Relaxed crystal structures

K2AsBr5 (I4mm), relaxed in HSEsol:
{"group": "I4mm", "cell": {"a": 7.742, "c": 9.013}, "sites": [["K", "4b", 0, 0.5, 0], ["As", "2a", 0, 0, 0.2431], ["Br", "2a", 0, 0, 0.9855], ["Br", "8c", 0.2395, 0.2395, 0.2507]]}

KSn2Br5 (I4/mcm), relaxed in HSEsol:
{"group": "I4/mcm", "cell": {"a": 8.22, "c": 14.57}, "sites": [["K", "4a", 0, 0, 0.25], ["Sn", "8h", 0.1724, 0.6724, 0], ["Br", "4c", 0, 0, 0], ["Br", "16l", 0.1631, 0.6631, 0.3646]]}

K2PdBr5 (P4/mmm), relaxed in HSEsol:
{"group": "P4/mmm", "cell": {"a": 7.165, "c": 5.171}, "sites": [["K", "2e", 0, 0.5, 0.5], ["Pd", "1a", 0, 0, 0], ["Br", "1b", 0, 0, 0.5], ["Br", "4j", 0.242, 0.242, 0]]}

Rb2PdBr5 (I4/mmm), relaxed in HSEsol:
{"group": "I4/mmm", "cell": {"a": 10.233, "c": 10.587}, "sites": [["Rb", "8f", 0.25, 0.25, 0.25], ["Pd", "2a", 0, 0, 0], ["Pd", "2b", 0, 0, 0.5], ["Br", "4e", 0, 0, 0.2316], ["Br", "8i", 0.2396, 0, 0], ["Br", "8j", 0.2613, 0.5, 0]]}

Rb2PdBr5 (P4/mmm), relaxed in HSEsol:
{"group": "P4/mmm", "cell": {"a": 7.256, "c": 5.219}, "sites": [["Rb", "2f", 0, 0.5, 0], ["Pd", "1b", 0, 0, 0.5], ["Br", "1a", 0, 0, 0], ["Br", "4k", 0.2391, 0.2391, 0.5]]}

Cs2PdBr5 (P4/mmm), relaxed in HSEsol:
{"group": "P4/mmm", "cell": {"a": 7.426, "c": 10.797}, "sites": [["Cs", "4i", 0, 0.5, 0.2592], ["Pd", "1a", 0, 0, 0], ["Pd", "1b", 0, 0, 0.5], ["Br", "2g", 0, 0, 0.2283], ["Br", "4j", 0.2339, 0.2339, 0], ["Br", "4k", 0.2323, 0.2323, 0.5]]}

Rb2PtBr5 (P4/mmm), relaxed in HSEsol:
{"group": "P4/mmm", "cell": {"a": 7.265, "c": 5.273}, "sites": [["Rb", "2e", 0, 0.5, 0.5], ["Pt", "1a", 0, 0, 0], ["Br", "1b", 0, 0, 0.5], ["Br", "4j", 0.2387, 0.2387, 0]]}

Cs2PdBr5 (P4/mmm), relaxed in HSEsol:
{"group": "P4/mmm", "cell": {"a": 7.596, "c": 10.218}, "sites": [["Cs", "4i", 0, 0.5, 0.261], ["Pd", "1a", 0, 0, 0], ["Pd", "1d", 0.5, 0.5, 0.5], ["Br", "2g", 0, 0, 0.2396], ["Br", "4j", 0.2286, 0.2286, 0], ["Br", "4k", 0.2748, 0.2748, 0.5]]}

Cs2PdBr5 (I4/mmm), relaxed in HSEsol:
{"group": "I4/mmm", "cell": {"a": 10.511, "c": 10.656}, "sites": [["Cs", "8f", 0.25, 0.25, 0.25], ["Pd", "2a", 0, 0, 0], ["Pd", "2b", 0, 0, 0.5], ["Br", "4e", 0, 0, 0.236], ["Br", "8i", 0.2334, 0, 0], ["Br", "8j", 0.2672, 0.5, 0]]}

Rb2PtBr5 (I4/mmm), relaxed in HSEsol:
{"group": "I4/mmm", "cell": {"a": 10.251, "c": 10.615}, "sites": [["Rb", "8f", 0.25, 0.25, 0.25], ["Pt", "2a", 0, 0, 0], ["Pt", "2b", 0, 0, 0.5], ["Br", "4e", 0, 0, 0.236], ["Br", "8i", 0.2393, 0, 0], ["Br", "8j", 0.2616, 0.5, 0]]}

Cs2PdBr5 (I4/mmm), relaxed in HSEsol:
{"group": "I4/mmm", "cell": {"a": 7.518, "c": 41.742}, "sites": [["Cs", "4c", 0, 0.5, 0], ["Cs", "8g", 0, 0.5, 0.1215], ["Cs", "4d", 0, 0.5, 0.25], ["Pd", "4e", 0, 0, 0.0594], ["Pd", "4e", 0, 0, 0.1865], ["Br", "4e", 0, 0, 0.1278], ["Br", "4e", 0, 0, 0.2462], ["Br", "16m", 0.2287, 0.2287, 0.0588], ["Br", "16m", 0.2309, 0.2309, 0.1859]]}

Cs2PdBr5 (I4mm), relaxed in HSEsol:
{"group": "I4mm", "cell": {"a": 7.637, "c": 10.165}, "sites": [["Cs", "4b", 0, 0.5, 0], ["Pd", "2a", 0, 0, 0.2323], ["Br", "2a", 0, 0, 0.98], ["Br", "8c", 0.2249, 0.2249, 0.2514]]}
